Relaxed point defects in AlAuO2 (P63/mmc)

Each is one defect in a periodic cell, named by the atoms that it adds and removes. Nearby atoms may have rearranged, and its site needn't be the most stable one. Unless it was free, the lattice is the bulk crystal's, which may come from another functional.

O in place of one Au atom (Al24Au23O49, charge -3), loosely relaxed in r2SCAN:
96
Lattice="8.7001 5.023 0 0 10.046 0 0 0 12.2246" pbc="T T T"
Al 4.339 2.506 0.005
Al 2.887 5.021 0.007
Al 1.448 7.546 0.005
Al 4.356 7.528 0.004
Al 5.808 10.043 0.003
Al 7.245 12.569 0.007
O 0 1.672 0.74
O 1.44 4.187 0.92
O 4.341 4.184 0.929
O 7.246 4.196 0.928
O 2.897 6.699 0.929
O 5.801 6.693 0.912
O 1.451 9.216 0.915
O 4.353 9.206 0.925
O 7.252 9.212 0.906
O 2.894 11.715 0.914
O 5.797 11.722 0.927
O 8.695 11.728 0.928
Au 2.785 1.685 3.055
Au 1.387 4.085 3.055
Au 4.351 4.18 3.054
Au 7.315 4.291 3.055
Au 0.001 6.696 3.054
Au 2.9 6.681 3.054
Au 5.911 6.702 3.051
O 8.674 6.838 3.053
Au 7.309 9.117 3.051
Au 4.354 9.206 3.053
Au 1.393 9.299 3.055
Au 5.804 11.723 3.054
O 1.443 4.183 5.189
O 4.347 4.179 5.178
O 7.25 4.193 5.181
O 0 6.699 5.18
O 2.902 6.693 5.179
O 5.804 6.689 5.194
O 1.456 9.21 5.19
O 4.358 9.201 5.182
O 7.257 9.208 5.202
O 2.9 11.71 5.191
O 5.803 11.717 5.181
O 0.002 1.669 5.369
Al 0.004 0.027 6.113
Al 1.427 2.492 6.111
Al -0.001 5.025 6.115
Al 2.891 5.015 6.101
Al 5.797 5.019 6.111
Al 1.452 7.541 6.102
Al 4.36 7.523 6.104
Al 7.277 7.517 6.112
Al 2.906 10.04 6.112
Al 5.812 10.038 6.105
Al 4.343 12.548 6.102
Al 7.25 12.565 6.101
O 2.896 3.343 7.048
O 4.336 5.85 7.048
O 1.452 5.872 7.045
O 2.913 8.359 7.048
O 4.365 10.874 7.049
O 5.791 13.385 7.042
O 8.699 13.398 7.047
O 0.003 3.4 7.103
O 7.204 5.827 7.102
O 5.804 8.365 7.058
O 1.503 10.85 7.102
O 7.249 10.898 7.053
Au 2.898 3.346 9.166
Au 0.001 3.373 9.167
Au 7.229 5.845 9.166
Au 1.448 5.872 9.166
Au 4.339 5.856 9.167
Au 2.907 8.366 9.165
Au 5.801 8.368 9.167
Au 1.47 10.868 9.165
Au 4.359 10.879 9.165
Au 7.252 10.89 9.167
Au 5.787 13.385 9.166
Au 8.699 13.398 9.165
O 0.002 3.406 11.229
O 7.2 5.828 11.23
O 1.497 10.856 11.228
O 2.893 3.348 11.283
O 5.788 3.342 11.29
O 1.451 5.876 11.286
O 4.334 5.853 11.286
O 2.91 8.362 11.283
O 5.803 8.368 11.276
O 4.363 10.878 11.282
O 7.248 10.901 11.282
O 8.696 13.401 11.283
Al 1.423 2.497 12.22
Al 5.793 5.023 12.22
Al 8.698 5.053 12.219
Al 7.276 7.52 12.22
Al 2.902 10.045 12.219
Al 8.697 10.052 12.218

O in place of one Au atom (Al24Au23O49, charge -2, atomic moments summing to 0.9 μB), loosely relaxed in r2SCAN:
96
Lattice="8.7001 5.023 0 0 10.046 0 0 0 12.2246" pbc="T T T"
Al -0.001 0.035 0
Al 1.42 2.495 -0.001
Al 4.341 2.506 0.001
Al 2.888 5.019 0.002
Al 1.448 7.545 0.002
Al 4.357 7.528 0.001
Al 7.278 7.519 -0.001
Al 5.809 10.042 0
Al 7.247 12.569 0.002
O 8.699 6.698 0.779
O 1.442 4.185 0.925
O 4.344 4.184 0.93
O 7.247 4.195 0.933
O 2.898 6.697 0.93
O 5.801 6.692 0.92
O 1.452 9.215 0.924
O 4.354 9.206 0.928
O 7.254 9.211 0.914
O 2.896 11.715 0.922
O 5.799 11.722 0.929
O 8.697 11.726 0.929
Au 2.82 1.666 3.053
Au 1.39 4.117 3.054
Au 4.35 4.183 3.053
Au 7.293 4.269 3.054
Au 0 6.696 3.054
Au 2.899 6.685 3.054
Au 5.877 6.695 3.054
O 8.676 6.811 3.054
Au 7.3 9.141 3.054
Au 4.355 9.204 3.053
Au 1.416 9.279 3.053
Au 5.804 11.719 3.054
O 1.444 4.183 5.182
O 4.346 4.181 5.177
O 7.249 4.192 5.174
O -0.001 6.7 5.178
O 2.901 6.694 5.177
O 5.803 6.689 5.188
O 1.454 9.212 5.182
O 4.356 9.203 5.18
O 7.256 9.208 5.194
O 2.898 11.712 5.185
O 5.801 11.719 5.179
O 0.002 1.671 5.329
Al 0.002 0.032 6.108
Al 1.423 2.492 6.108
Al -0.001 5.024 6.116
Al 2.891 5.016 6.106
Al 5.797 5.02 6.114
Al 1.451 7.543 6.105
Al 4.359 7.525 6.107
Al 7.28 7.516 6.108
Al 2.905 10.042 6.113
Al 5.811 10.039 6.108
Al 4.342 12.55 6.106
Al 7.249 12.566 6.105
O 2.894 3.343 7.055
O 0.004 3.396 7.102
O 7.208 5.83 7.099
O 1.451 5.871 7.054
O 4.338 5.851 7.055
O 2.911 8.361 7.054
O 5.807 8.364 7.06
O 1.496 10.854 7.1
O 4.363 10.875 7.055
O 7.25 10.896 7.058
O 5.792 13.388 7.051
O 8.699 13.402 7.052
Au 2.9 3.347 9.166
Au 5.789 3.342 9.166
Au 0.002 3.372 9.166
Au 7.232 5.845 9.166
Au 1.449 5.87 9.166
Au 4.34 5.856 9.166
Au 2.909 8.366 9.166
Au 5.799 8.369 9.166
Au 1.467 10.87 9.166
Au 4.359 10.878 9.166
Au 7.251 10.894 9.166
Au 8.696 13.397 9.166
O 0.001 3.399 11.231
O 7.206 5.833 11.233
O 1.493 10.857 11.232
O 2.892 3.346 11.277
O 5.79 3.344 11.281
O 1.449 5.874 11.279
O 4.336 5.854 11.277
O 2.908 8.364 11.277
O 5.804 8.367 11.272
O 4.362 10.878 11.276
O 7.248 10.899 11.274
O 8.697 13.404 11.279
Al 5.795 5.023 12.217
Al 2.903 10.045 12.218
Al 8.697 10.05 12.217

Al in place of one O atom (Al25Au24O47, charge +1), loosely relaxed in r2SCAN:
96
Lattice="8.7001 5.023 0 0 10.046 0 0 0 12.2246" pbc="T T T"
Al 5.77 5.042 0.02
Al 2.889 5.064 -0.001
Al 8.669 10.063 0.02
Al 7.209 12.547 0
O 1.503 9.302 0.708
O 2.846 11.627 0.71
O 4.279 9.249 0.826
O 2.868 6.736 0.938
O 5.73 6.737 0.947
O 7.18 9.251 0.946
O 5.749 11.728 0.941
O 1.452 4.205 0.953
O 4.327 4.2 0.954
O 8.675 11.734 0.954
O 7.236 14.222 0.954
Al 1.975 10.576 1.909
Au 8.578 6.772 2.074
Au 4.386 4.264 3.046
Au 7.196 9.194 3.049
Au 4.161 9.319 3.026
Au 8.647 11.657 3.046
Au 1.406 4.145 3.074
Au 7.266 4.248 3.072
Au 2.891 6.681 3.055
Au 5.789 6.753 3.05
Au 5.805 11.735 3.055
Au 3.07 1.962 3.371
Au 1.293 8.907 3.373
O 4.335 4.19 5.148
O 5.801 6.699 5.129
O 7.25 9.21 5.13
O 8.689 11.733 5.15
O 0.009 1.671 5.239
O 1.439 4.189 5.162
O 7.245 4.196 5.159
O 2.885 6.714 5.157
O 4.328 9.223 5.191
O 5.778 11.727 5.153
O 2.873 1.665 5.453
O 1.447 9.239 5.453
Al 2.888 5.043 6.108
Al 5.789 5.03 6.104
Al 4.366 7.541 6.09
Al 7.284 7.517 6.076
Al 5.803 10.031 6.089
Al 8.69 10.055 6.106
Al 7.228 12.56 6.107
Al 1.395 2.506 6.166
Al 4.33 2.52 6.194
Al 8.68 5.076 6.164
Al 1.434 7.549 6.195
Al 2.901 10.047 6.237
O 5.782 3.356 7.046
O 1.436 5.874 7.049
O 4.35 5.871 7.025
O 5.827 8.358 7.019
O 7.24 10.881 7.024
O 2.891 3.432 7.096
O 7.197 5.853 7.07
O 2.951 8.332 7.094
O 8.68 8.424 7.073
O 4.412 10.862 7.093
O 8.624 13.363 7.094
O 1.42 0.857 7.187
Au 2.895 8.339 9.124
Au 5.795 8.375 9.12
Au 4.377 10.906 9.123
Au 1.384 0.877 9.184
Au 2.892 3.391 9.164
Au 5.795 3.376 9.167
Au 1.425 5.853 9.167
Au 4.346 5.868 9.15
Au 7.217 5.879 9.186
Au 8.665 8.391 9.188
Au 7.24 10.885 9.15
Au 8.66 13.38 9.163
O 1.314 0.916 11.222
O 2.879 8.319 11.177
O 5.758 8.395 11.244
O 4.384 10.927 11.177
O 2.908 3.408 11.269
O 5.788 3.379 11.295
O 1.417 5.856 11.293
O 4.338 5.876 11.288
O 7.228 10.886 11.289
O 8.652 13.358 11.268
O 7.246 5.912 11.36
O 8.654 8.35 11.361
Al 2.917 10.036 11.838
Al 1.473 2.595 12.12
Al 8.639 15.008 12.117
Al 4.343 2.534 12.195
Al 1.426 7.529 12.194
Al 4.312 7.555 12.201
Al 7.139 7.6 12.192
Al 5.762 10.068 12.201

Al in place of one O atom (Al25Au24O47, charge +3), loosely relaxed in r2SCAN:
96
Lattice="8.7001 5.023 0 0 10.046 0 0 0 12.2246" pbc="T T T"
Al 5.805 5.034 0.024
Al 2.886 10.052 0.022
O 1.35 4.168 0.923
O 5.792 6.747 0.941
O 7.314 9.202 0.858
O 5.799 11.716 0.941
O 8.69 11.663 0.909
O 2.91 1.711 0.95
O 4.356 4.212 0.963
O 2.888 6.686 0.954
O 1.433 9.16 0.966
O 4.334 9.226 0.951
O 7.256 14.197 0.971
Al 8.633 8.736 1.981
Au 0.022 1.432 2.434
Au 8.694 11.59 3.018
Au 5.741 11.797 3.049
Au 2.859 1.677 3.067
Au 4.464 4.243 3.063
Au 2.931 6.72 3.052
Au 5.87 6.745 3.053
Au 1.409 9.146 3.058
Au 4.225 9.219 3.057
Au 7.281 14.208 3.067
Au 1.796 4.249 3.283
Au 6.842 9.37 3.329
O 0.004 6.654 5.128
O 2.906 6.679 5.137
O 5.815 6.697 5.139
O 1.458 9.192 5.123
O 7.254 14.221 5.125
O 0.013 1.665 5.183
O 4.36 4.182 5.15
O 4.358 9.202 5.156
O 2.908 11.71 5.153
O 5.806 11.707 5.153
O 1.446 4.166 5.292
O 7.29 9.188 5.321
Al 0.01 0.023 6.076
Al 1.431 2.458 6.126
Al 5.809 5.015 6.11
Al 1.454 7.532 6.089
Al 4.359 7.522 6.104
Al 7.295 7.484 6.124
Al 2.909 10.033 6.114
Al 4.36 12.542 6.111
Al 7.259 12.556 6.093
Al 0.013 5.016 6.189
Al 2.917 5.009 6.167
Al 5.806 10.033 6.182
O 4.359 5.853 7.043
O 0.007 8.368 7.006
O 2.903 8.356 7.03
O 5.812 13.388 7.036
O 0.019 3.328 7.119
O 2.932 3.321 7.062
O 7.239 5.823 7.05
O 1.464 5.883 7.058
O 5.787 8.339 7.061
O 1.479 10.841 7.056
O 4.36 10.87 7.056
O 7.259 10.912 7.068
Au 2.917 3.348 9.148
Au 1.469 5.862 9.137
Au 0.004 8.365 9.119
Au 5.783 8.372 9.137
Au 7.237 10.896 9.137
Au 0.006 3.309 9.18
Au 5.809 3.358 9.155
Au 7.262 5.844 9.179
Au 4.368 5.864 9.16
Au 2.894 8.376 9.152
Au 1.444 10.866 9.188
Au 4.333 10.889 9.163
O 1.485 5.853 11.248
O 7.204 10.891 11.235
O 0.004 3.263 11.312
O 2.933 3.398 11.281
O 5.81 3.375 11.292
O 4.378 5.888 11.288
O 2.872 8.386 11.292
O 5.742 8.42 11.256
O 4.309 10.91 11.283
O 8.693 13.337 11.266
O 1.373 0.854 11.401
O 7.317 5.877 11.392
Al 8.689 10.108 11.973
Al 1.563 2.531 12.115
Al 7.12 7.562 12.07
Al 4.373 2.533 12.223
Al 2.946 5.059 12.194
Al 1.452 7.516 12.213
Al 4.315 7.557 12.218
Al 5.746 10.082 12.189
Al 7.232 12.544 12.213
Al 8.696 14.936 12.184

Al in place of one O atom (Al25Au24O47, charge -1), loosely relaxed in r2SCAN:
96
Lattice="8.7001 5.023 0 0 10.046 0 0 0 12.2246" pbc="T T T"
Al 5.779 5.012 0.021
Al 2.895 10.031 0.021
O 1.301 4.232 0.607
O 7.367 9.252 0.606
O 8.687 11.654 0.774
O 4.337 4.174 0.936
O 2.862 6.667 0.897
O 5.75 6.699 0.896
O 4.335 9.198 0.928
O 2.926 11.719 0.92
O 5.811 11.695 0.901
O 1.44 9.145 0.956
O 7.235 14.174 0.964
Al 8.679 9.123 1.861
Au 8.695 6.655 2.043
Au 0.003 6.426 3.042
Au 4.414 4.172 3.069
Au 2.879 6.633 3.065
Au 5.85 6.694 3.074
Au 1.41 9.171 3.058
Au 4.256 9.186 3.069
Au 2.862 11.692 3.074
Au 5.819 11.711 3.061
Au 7.276 14.222 3.068
Au 6.913 9.181 3.349
Au 1.713 4.076 3.364
O 7.264 4.207 5.146
O 1.461 9.228 5.144
O 4.365 4.187 5.194
O 0.018 6.707 5.237
O 2.91 6.696 5.209
O 5.809 6.698 5.221
O 4.363 9.213 5.196
O 2.924 11.72 5.201
O 5.82 11.724 5.2
O 0.016 1.699 5.255
O 1.459 4.195 5.518
O 7.287 9.213 5.503
Al 0.016 0.06 6.088
Al 5.812 5.033 6.126
Al 4.352 7.532 6.128
Al 1.454 7.564 6.105
Al 2.921 10.054 6.121
Al 4.382 12.554 6.127
Al 7.28 12.586 6.103
Al 1.438 2.491 6.175
Al 0.018 5.041 6.241
Al 2.914 5.023 6.205
Al 7.293 7.514 6.172
Al 5.824 10.042 6.199
O 0.015 8.433 7.036
O 2.898 8.394 7.05
O 2.996 3.307 7.128
O 7.236 5.831 7.089
O 4.355 5.853 7.082
O 1.473 5.956 7.115
O 5.741 8.339 7.124
O 1.5 10.857 7.085
O 4.379 10.88 7.077
O 7.261 10.974 7.11
O 5.834 13.412 7.052
O 0.016 3.306 7.2
Au 1.478 5.903 9.117
Au 0.005 8.401 9.133
Au 7.228 10.925 9.116
Au 0.001 3.271 9.178
Au 2.931 3.332 9.176
Au 5.808 3.361 9.161
Au 7.246 5.831 9.199
Au 4.357 5.853 9.175
Au 2.9 8.392 9.16
Au 5.772 8.36 9.173
Au 1.459 10.859 9.2
Au 4.347 10.882 9.173
O 1.494 5.914 11.139
O 7.177 10.94 11.14
O 8.685 8.182 11.187
O 2.947 3.335 11.259
O 5.802 3.362 11.283
O 4.34 5.842 11.271
O 2.87 8.383 11.282
O 5.724 8.363 11.252
O 4.327 10.875 11.274
O 8.687 13.395 11.252
O 1.399 0.818 11.364
O 7.281 5.836 11.359
Al 8.685 10.085 11.766
Al 1.516 2.507 12.128
Al 7.153 7.527 12.118
Al 2.893 5.023 12.192
Al 1.434 7.512 12.198
Al 4.301 7.522 12.219
Al 5.776 10.046 12.194
Al 4.372 12.546 12.223
Al 7.241 12.538 12.201
Al 8.688 14.976 12.223

Al in place of one O atom (Al25Au24O47, charge -3), loosely relaxed in r2SCAN:
96
Lattice="8.7001 5.023 0 0 10.046 0 0 0 12.2246" pbc="T T T"
Al 5.778 4.959 0.011
Al 2.885 9.982 0.028
Al 8.682 14.982 0.079
O 1.309 4.272 0.597
O 7.359 9.298 0.605
O 8.688 11.48 0.57
O 2.851 6.608 0.835
O 4.314 4.122 0.901
O 5.704 6.63 0.852
O 4.351 9.142 0.918
O 5.812 11.636 0.869
O 2.957 11.655 0.915
O 1.459 9.069 0.954
O 7.204 14.094 0.959
Al 8.699 9.976 1.736
Au 8.671 6.743 1.895
Au 4.226 4.116 3.064
Au 2.705 6.508 3.069
Au 5.689 6.555 3.063
Au 1.431 9.146 3.084
Au 4.424 9.118 3.069
Au 2.955 11.594 3.081
Au 5.89 11.618 3.061
Au 7.258 14.219 3.087
Au 1.335 3.666 3.281
Au 7.267 8.705 3.262
Au 8.631 11.638 3.331
O 2.942 1.712 5.226
O 4.376 4.229 5.218
O 7.278 4.261 5.201
O 1.474 9.281 5.202
O 4.378 9.253 5.205
O 5.831 11.78 5.223
O 0.028 1.748 5.316
O 5.813 6.739 5.267
O 2.926 6.755 5.252
O 1.483 4.271 5.441
O 7.282 9.299 5.436
O 0.035 6.81 5.482
Al 0.031 0.122 6.14
Al 4.386 2.558 6.126
Al 5.825 5.089 6.141
Al 4.372 7.579 6.133
Al 2.932 10.109 6.134
Al 1.459 2.564 6.174
Al 0.032 5.101 6.226
Al 2.933 5.076 6.162
Al 1.487 7.628 6.184
Al 7.292 7.586 6.167
Al 5.826 10.098 6.157
Al 7.28 12.653 6.183
O 1.524 0.885 7.119
O 2.984 3.36 7.118
O 5.829 3.417 7.079
O 4.368 5.892 7.095
O 7.243 5.902 7.127
O 1.531 5.965 7.121
O 5.771 8.401 7.12
O 0.03 8.542 7.134
O 2.933 8.452 7.08
O 4.388 10.925 7.076
O 7.225 10.995 7.118
O 0.027 3.407 7.173
Au 1.507 5.902 9.083
Au 7.201 10.929 9.088
Au -0.001 3.289 9.161
Au 2.917 3.323 9.176
Au 5.797 3.362 9.173
Au 4.365 5.846 9.161
Au 7.245 5.837 9.224
Au 0.012 8.42 9.198
Au 2.918 8.401 9.175
Au 5.785 8.356 9.176
Au 1.47 10.873 9.227
Au 4.343 10.881 9.166
O 1.531 5.855 11.06
O 7.119 10.887 11.072
O 4.338 5.779 11.23
O 8.677 8.143 11.178
O 2.916 3.269 11.261
O 7.264 5.788 11.342
O 2.878 8.341 11.271
O 5.742 8.311 11.257
O 4.313 10.818 11.261
O 5.788 13.353 11.271
O 8.684 13.378 11.284
O 1.411 10.825 11.359
Al 8.675 9.988 11.571
Al 2.894 4.974 12.145
Al 1.483 2.47 12.213
Al 1.435 7.454 12.167
Al 4.3 7.466 12.206
Al 7.17 7.488 12.2
Al 5.767 9.998 12.162
Al 4.36 12.492 12.217
Al 7.234 12.478 12.179

Al in place of one O atom (Al25Au24O47, charge +2, atomic moments summing to 0.8 μB), loosely relaxed in r2SCAN:
96
Lattice="8.7001 5.023 0 0 10.046 0 0 0 12.2246" pbc="T T T"
Al 5.779 5.04 0.017
Al 8.674 10.056 0.016
O 1.483 9.293 0.8
O 2.842 11.647 0.809
O 2.872 6.724 0.942
O 5.74 6.737 0.946
O 4.282 9.247 0.867
O 7.184 9.241 0.945
O 5.761 11.73 0.945
O 1.457 4.196 0.954
O 4.339 4.198 0.956
O 8.682 11.724 0.953
O 7.247 14.222 0.954
Al 1.857 10.638 1.956
Au 8.512 6.811 2.154
Au 4.409 4.272 3.043
Au 4.202 9.294 3.015
Au 8.651 11.638 3.043
Au 1.411 4.136 3.075
Au 7.28 4.249 3.073
Au 2.9 6.649 3.054
Au 5.787 6.752 3.052
Au 7.194 9.197 3.051
Au 5.835 11.745 3.054
Au 3.132 1.965 3.344
Au 1.325 8.847 3.35
O 4.336 4.192 5.142
O 5.792 6.703 5.128
O 7.242 9.217 5.129
O 5.778 11.733 5.147
O 8.688 11.733 5.144
O 0 1.677 5.22
O 1.435 4.19 5.157
O 7.243 4.2 5.154
O 2.881 6.711 5.151
O 4.315 9.231 5.156
O 2.865 1.667 5.376
O 1.441 9.247 5.38
Al 1.385 2.51 6.149
Al 2.884 5.039 6.107
Al 5.786 5.034 6.107
Al 8.672 5.084 6.148
Al 4.355 7.542 6.087
Al 7.275 7.523 6.074
Al 5.797 10.041 6.087
Al 8.685 10.057 6.108
Al 7.229 12.567 6.106
Al 4.332 2.526 6.184
Al 1.431 7.546 6.186
Al 2.896 10.05 6.214
O 5.783 3.359 7.045
O 1.433 5.873 7.048
O 4.341 5.871 7.027
O 5.806 8.37 7.01
O 7.236 10.889 7.026
O 2.885 3.408 7.077
O 7.195 5.86 7.066
O 2.932 8.347 7.077
O 8.673 8.422 7.067
O 4.389 10.872 7.075
O 8.642 13.381 7.077
O 1.429 0.854 7.159
Au 4.344 5.869 9.149
Au 2.887 8.35 9.13
Au 5.784 8.381 9.114
Au 4.362 10.905 9.128
Au 7.238 10.885 9.149
Au 1.398 0.87 9.188
Au 2.893 3.38 9.157
Au 5.797 3.374 9.164
Au 1.427 5.85 9.164
Au 7.222 5.882 9.182
Au 8.665 8.386 9.184
Au 8.67 13.384 9.155
O 2.869 8.335 11.208
O 5.739 8.406 11.245
O 4.365 10.929 11.209
O 1.341 0.902 11.267
O 2.92 3.389 11.274
O 5.8 3.378 11.291
O 1.424 5.844 11.289
O 4.343 5.874 11.286
O 7.232 10.882 11.287
O 8.673 13.356 11.27
O 7.261 5.915 11.366
O 8.658 8.334 11.367
Al 2.926 10.03 11.91
Al 1.484 2.601 12.121
Al 8.64 14.993 12.114
Al 4.358 2.538 12.196
Al 2.896 5.056 12.221
Al 1.431 7.512 12.195
Al 4.31 7.549 12.205
Al 7.124 7.607 12.166
Al 5.766 10.073 12.205
Al 7.219 12.544 12.221

Al in place of one O atom (Al25Au24O47, charge -2, atomic moments summing to 0.8 μB), loosely relaxed in r2SCAN:
96
Lattice="8.7001 5.023 0 0 10.046 0 0 0 12.2246" pbc="T T T"
Al 5.785 4.96 0.023
Al 2.887 9.985 0.032
Al 4.365 12.492 0.001
Al 8.683 14.986 0.071
O 1.328 4.275 0.628
O 7.366 9.296 0.636
O 8.696 11.483 0.565
O 4.313 4.124 0.935
O 2.851 6.61 0.881
O 5.717 6.635 0.904
O 4.358 9.146 0.938
O 5.819 11.638 0.883
O 2.954 11.664 0.933
O 1.46 9.077 0.956
O 7.208 14.097 0.961
Al 0.017 4.984 1.737
Au 8.683 6.735 1.896
Au 4.253 4.135 3.065
Au 2.752 6.571 3.065
Au 5.732 6.575 3.06
Au 4.406 9.137 3.069
Au 1.423 9.166 3.082
Au 2.953 11.609 3.078
Au 5.886 11.636 3.062
Au 7.266 14.224 3.085
Au 1.264 3.628 3.308
Au 7.249 8.767 3.261
Au 8.641 11.666 3.331
O 2.934 1.704 5.208
O 4.362 4.216 5.186
O 7.271 4.251 5.193
O 2.91 6.74 5.208
O 5.806 6.727 5.216
O 4.373 9.242 5.188
O 1.465 9.273 5.198
O 5.825 11.767 5.212
O 0.021 1.743 5.311
O 1.482 4.263 5.416
O 7.274 9.288 5.418
O 0.025 6.797 5.483
Al 0.021 0.114 6.136
Al 4.378 2.543 6.119
Al 5.819 5.077 6.127
Al 4.364 7.568 6.116
Al 2.922 10.097 6.129
Al 1.453 2.554 6.175
Al 0.027 5.094 6.224
Al 2.928 5.064 6.153
Al 1.474 7.62 6.182
Al 7.289 7.577 6.165
Al 5.818 10.087 6.156
Al 7.271 12.642 6.183
O 1.518 0.878 7.116
O 2.978 3.355 7.108
O 5.814 3.409 7.069
O 4.365 5.887 7.069
O 7.226 5.899 7.113
O 1.534 5.953 7.114
O 2.929 8.431 7.066
O 5.766 8.381 7.104
O 0.02 8.535 7.132
O 4.376 10.911 7.07
O 7.215 10.976 7.117
O 0.024 3.408 7.165
Au 1.515 5.9 9.085
Au 7.197 10.92 9.09
Au 0.001 3.291 9.156
Au 2.922 3.325 9.175
Au 5.794 3.36 9.172
Au 4.369 5.847 9.163
Au 7.238 5.837 9.218
Au 5.784 8.349 9.175
Au 0.009 8.417 9.195
Au 2.919 8.396 9.175
Au 1.47 10.871 9.225
Au 4.338 10.875 9.169
O 1.552 5.857 11.07
O 7.123 10.879 11.079
O 8.689 8.163 11.181
O 2.927 3.277 11.269
O 4.352 5.792 11.26
O 7.258 5.8 11.347
O 2.891 8.336 11.285
O 5.752 8.307 11.272
O 4.316 10.818 11.272
O 5.786 13.356 11.28
O 8.687 13.382 11.281
O 1.417 10.834 11.36
Al 8.688 9.998 11.571
Al 1.489 2.479 12.209
Al 2.903 4.978 12.159
Al 1.441 7.463 12.169
Al 4.309 7.471 12.223
Al 7.187 7.494 12.199
Al 5.775 9.998 12.17
Al 7.237 12.482 12.178

Al in place of one Au atom (Al25Au23O48, charge +2), loosely relaxed in r2SCAN:
96
Lattice="8.7001 5.023 0 0 10.046 0 0 0 12.2246" pbc="T T T"
Al 1.455 2.513 0.027
Al 4.353 2.518 0.002
Al 2.905 5.025 0.003
Al 5.805 5.03 0.006
Al 1.446 7.529 0.002
Al 4.345 7.542 0.002
Al 7.245 7.539 0.025
Al 0.002 10.043 0.027
Al 2.896 10.049 0.006
Al 5.792 10.047 0.001
Al 8.697 10.041 0.005
Al 7.252 12.553 0.002
O 2.897 1.678 0.974
O 1.448 4.178 0.982
O 4.354 4.19 0.968
O 7.257 4.193 0.981
O 2.898 6.695 0.963
O 5.803 6.702 0.973
O 1.446 9.209 0.972
O 4.345 9.212 0.959
O 7.247 9.206 0.971
O 5.801 11.725 0.963
O 8.698 11.716 0.965
O 0.001 1.674 1.17
Al 0.004 1.675 3.054
Au 2.837 1.682 3.054
Au 1.403 4.106 3.054
Au 4.35 4.185 3.053
Au 7.294 4.267 3.055
Au 2.893 6.68 3.053
Au 5.862 6.699 3.053
Au 4.349 9.208 3.054
Au 7.282 9.158 3.052
Au 1.419 9.26 3.053
Au 5.805 11.74 3.054
Au 8.699 11.719 3.053
O 0 1.676 4.938
O 2.896 1.676 5.133
O 1.447 4.177 5.127
O 4.353 4.188 5.139
O 7.256 4.192 5.127
O 2.897 6.694 5.145
O 5.802 6.701 5.133
O 1.446 9.208 5.135
O 4.345 9.211 5.149
O 7.247 9.205 5.135
O 5.8 11.723 5.145
O 8.699 11.715 5.141
Al 1.455 2.511 6.08
Al 4.353 2.516 6.105
Al 2.906 5.023 6.105
Al 5.804 5.028 6.101
Al 1.446 7.528 6.105
Al 4.346 7.539 6.106
Al 7.244 7.538 6.082
Al 0.002 10.04 6.081
Al 2.896 10.047 6.102
Al 5.793 10.045 6.106
Al 8.696 10.04 6.102
Al 7.253 12.551 6.105
O 1.423 0.852 6.996
O 0.001 3.316 6.994
O 2.9 3.35 7.032
O 5.811 3.358 7.034
O 1.448 5.845 7.035
O 4.359 5.863 7.037
O 7.279 5.874 6.993
O 2.89 8.373 7.038
O 5.8 8.37 7.037
O 4.342 10.89 7.038
O 7.249 10.873 7.038
O 8.698 13.394 7.033
Au 1.439 0.842 9.166
Au 2.901 3.347 9.166
Au 5.806 3.357 9.166
Au 1.445 5.847 9.166
Au 4.356 5.865 9.166
Au 7.262 5.869 9.165
Au 0 8.375 9.166
Au 2.895 8.373 9.166
Au 5.799 8.37 9.167
Au 8.698 8.359 9.166
Au 4.344 10.89 9.166
Au 7.251 10.878 9.166
O 1.424 0.854 11.337
O 0.001 3.317 11.337
O 2.899 3.352 11.3
O 5.81 3.36 11.297
O 1.447 5.847 11.296
O 4.358 5.865 11.296
O 7.278 5.877 11.337
O 2.889 8.375 11.293
O 5.801 8.371 11.296
O 4.341 10.892 11.293
O 7.249 10.875 11.295
O 8.698 13.396 11.299
